Relaxed structures from a DFT study of gaseous NHiPr; name: isopropylaminyl radical

They can include metastable forms and fragments. An ion may have rearranged or come apart. Learned potentials proposed many of the starting structures.

The neutral form of the molecule with SMILES CC(C)[NH] (3 C, 8 H and 1 N atoms, doublet), relaxed in ωB97X-D3(BJ):
12
pbc="F F F"
C -1.078 -0.798 0.424
C -0.223 0.212 -0.334
C 1.274 0.017 -0.052
N -0.638 1.556 -0.008
H -0.923 -0.686 1.5
H -0.82 -1.822 0.141
H -2.136 -0.633 0.215
H -0.376 0.07 -1.418
H 1.483 0.192 1.007
H 1.577 -1.004 -0.296
H 1.883 0.707 -0.643
H -0.025 2.188 -0.535

The cation of the molecule with SMILES CC(C)[NH] (3 C, 8 H and 1 N atoms, charge +1, singlet), relaxed in ωB97X-D3(BJ):
12
pbc="F F F"
C -1.025 -0.648 0.696
C -0.062 0.148 -0.104
C 1.38 -0.203 -0.096
N -0.478 1.146 -0.808
H -0.722 -0.613 1.747
H -0.962 -1.695 0.385
H -2.051 -0.297 0.598
H -1.458 1.405 -0.83
H 1.744 -0.178 0.934
H 1.493 -1.233 -0.445
H 1.982 0.461 -0.715
H 0.16 1.706 -1.362

The anion of the molecule with SMILES CC(C)[NH] (3 C, 8 H and 1 N atoms, charge -1, singlet), relaxed in ωB97X-D3(BJ):
12
pbc="F F F"
C -1.057 -0.783 0.421
C -0.231 0.255 -0.349
C 1.27 -0.005 -0.065
N -0.684 1.561 0.003
H -0.921 -0.619 1.497
H -0.766 -1.815 0.175
H -2.118 -0.646 0.195
H -0.358 -0.015 -1.437
H 1.466 0.149 1.003
H 1.586 -1.023 -0.35
H 1.883 0.712 -0.624
H -0.069 2.229 -0.469

The neutral form of the molecule with SMILES CC(C)=N (3 C, 7 H and 1 N atoms, singlet), relaxed in ωB97X-D3(BJ):
11
pbc="F F F"
C 1.195 0.057 0.39
C -0.192 0.379 -0.111
C -1.118 -0.797 -0.272
N -0.613 1.542 -0.395
H 1.691 -0.64 -0.292
H 1.806 0.957 0.481
H 1.14 -0.434 1.366
H -1.246 -1.315 0.683
H -0.694 -1.521 -0.975
H -2.088 -0.462 -0.637
H 0.119 2.235 -0.238

The cation of the molecule with SMILES CC(C)=N (3 C, 7 H and 1 N atoms, charge +1, doublet), relaxed in ωB97X-D3(BJ):
11
pbc="F F F"
C 1.249 0.003 0.419
C -0.143 0.323 -0.088
C -1.138 -0.787 -0.281
N -0.442 1.503 -0.341
H 1.694 -0.701 -0.289
H 1.874 0.887 0.519
H 1.134 -0.493 1.386
H -1.268 -1.288 0.682
H -0.704 -1.504 -0.982
H -2.092 -0.421 -0.652
H -0.163 2.479 -0.373
